Relaxed structures from a DFT study of the aqueous equilibrium [Cu(H2O)4]⁺ + C6H4NO2⁻ ⇌ [Cu(C6H4NO2)(H2O)] + 3 H2O; ligand, in any protonation state: picolinate

They can include metastable forms and fragments. Learned potentials proposed many of the starting structures.

A dissolved species (6 C, 1 Cu, 6 H, 1 N and 3 O atoms, singlet), relaxed in B3LYP-D4 in a continuum of water:
17
pbc="F F F"
Cu -1.641 -1.231 -0.197
N -0.137 0.001 -0.326
C 0.164 0.743 -1.406
C 1.259 1.607 -1.43
C 2.064 1.701 -0.295
C 1.747 0.928 0.824
C 0.637 0.085 0.778
C 0.242 -0.784 1.973
O -0.784 -1.513 1.831
O 0.953 -0.716 3
H -0.491 0.638 -2.272
H 1.466 2.19 -2.328
H 2.929 2.367 -0.28
H 2.349 0.97 1.731
O -3.197 -2.365 -0.559
H -3.802 -2.063 -1.256
H -3.758 -2.558 0.211

A dissolved species (6 C, 1 Cu, 10 H, 1 N and 5 O atoms, singlet), relaxed in B3LYP-D4 in a continuum of water:
23
pbc="F F F"
Cu 0.823 1.253 0.182
N -0.382 -0.25 0.611
C -0.742 -0.5 1.888
C -1.583 -1.551 2.239
C -2.077 -2.382 1.23
C -1.709 -2.13 -0.091
C -0.86 -1.054 -0.363
C -0.429 -0.739 -1.789
O 0.623 -1.294 -2.2
O -1.147 0.07 -2.433
H -0.336 0.171 2.647
H -1.843 -1.709 3.287
H -2.739 -3.217 1.47
H -2.07 -2.753 -0.91
O -0.133 2.492 -1.482
O 1.91 2.823 1.007
O 2.513 0.528 -1.215
H -0.571 1.77 -1.982
H 0.526 2.858 -2.092
H 2.288 2.633 1.88
H 2.668 3.084 0.458
H 2.045 -0.222 -1.641
H 3.225 0.119 -0.7

A dissolved species with 12 outer waters (6 C, 1 Cu, 30 H, 1 N and 15 O atoms, singlet), relaxed in B3LYP-D4 in a continuum of water:
53
pbc="F F F"
Cu 0.121 -1.22 -1.522
N 0.233 -3.102 -1.073
C 0.272 -4.085 -1.988
C 0.31 -5.433 -1.63
C 0.304 -5.769 -0.277
C 0.261 -4.745 0.672
C 0.228 -3.419 0.241
C 0.189 -2.269 1.235
O 0.137 -2.543 2.453
O 0.218 -1.095 0.749
H 0.272 -3.781 -3.036
H 0.342 -6.197 -2.408
H 0.332 -6.814 0.039
H 0.255 -4.961 1.74
O -0.054 0.57 -2.232
H -0.965 0.934 -2.067
H 0.203 0.707 -3.188
O 0.086 2.879 2.017
H -0.542 2.233 1.609
H 0.326 3.499 1.289
O 0.07 -0.412 4.146
H 0.688 0.234 3.77
H 0.105 -1.178 3.515
O -3.292 -1.378 -2.057
H -3.052 -0.446 -1.862
H -2.64 -1.663 -2.714
O -2.398 0.816 3.756
H -2.203 1.76 3.957
H -1.554 0.35 3.968
O -1.622 3.504 4.063
H -1.124 3.675 4.876
H -0.937 3.397 3.356
O 1.011 0.888 -4.634
H 1.901 1.139 -4.275
H 0.714 1.658 -5.143
O 2.003 1.982 -1.026
H 2.145 1.56 -0.144
H 1.218 1.514 -1.394
O 2.025 0.882 1.53
H 1.43 1.603 1.837
H 1.411 0.141 1.331
O -1.619 0.912 1.12
H -2.043 0.83 2.01
H -0.994 0.153 1.053
O 3.374 1.433 -3.353
H 3.012 1.663 -2.463
H 3.868 2.217 -3.637
O -2.495 1.224 -1.393
H -2.293 1.191 -0.42
H -2.976 2.049 -1.552
O 0.857 4.345 -0.212
H 1.334 3.554 -0.57
H 1.546 5.011 -0.063

A dissolved species with 12 outer waters (6 C, 1 Cu, 34 H, 1 N and 17 O atoms, singlet), relaxed in B3LYP-D4 in a continuum of water:
59
pbc="F F F"
Cu 0.303 -0.699 1.116
N -0.624 -2.316 1.738
C -1.092 -2.445 2.993
C -1.807 -3.566 3.414
C -2.057 -4.588 2.497
C -1.589 -4.446 1.19
C -0.869 -3.301 0.846
C -0.337 -3.109 -0.563
O 0.666 -2.337 -0.691
O -0.918 -3.707 -1.496
H -0.883 -1.622 3.678
H -2.158 -3.626 4.445
H -2.612 -5.48 2.793
H -1.768 -5.214 0.437
O -0.441 0.713 -0.272
O 1.798 0.53 1.862
O 2.929 -3.05 0.731
H -1.215 0.375 -0.803
H 0.26 0.925 -0.937
H 2.537 -0.043 2.2
H 2.194 1.145 1.192
H 2.103 -2.773 0.268
H 2.728 -3.927 1.091
O 0.182 2.103 3.463
H 0.717 2.766 3.925
H 0.833 1.541 2.977
O 1.475 1.253 -2.146
H 1.463 0.39 -2.628
H 0.977 1.924 -2.661
O 2.726 2.268 -0.01
H 2.419 1.848 -0.853
H 3.685 2.373 -0.095
O -0.07 3.42 -2.849
H 0.235 3.829 -1.995
H 0.102 4.084 -3.534
O 0.789 4.315 -0.416
H 1.568 3.74 -0.26
H 0.102 3.928 0.179
O 3.621 -1.265 2.673
H 4.549 -1.025 2.526
H 3.414 -1.944 1.981
O -2.518 -0.057 -1.754
H -2.164 -0.647 -2.461
H -2.638 0.835 -2.162
O 1.295 -1.278 -3.084
H 1.123 -1.747 -2.221
H 2.024 -1.754 -3.509
O -1.053 2.944 1.112
H -0.701 2.761 2.014
H -0.858 2.113 0.604
O -1.413 -1.879 -3.553
H -1.321 -2.612 -2.903
H -0.486 -1.567 -3.632
O -2.731 2.58 -2.548
H -3.008 2.966 -1.684
H -1.809 2.897 -2.678
O -3.46 3.552 -0.028
H -3.589 4.512 -0.006
H -2.633 3.392 0.489
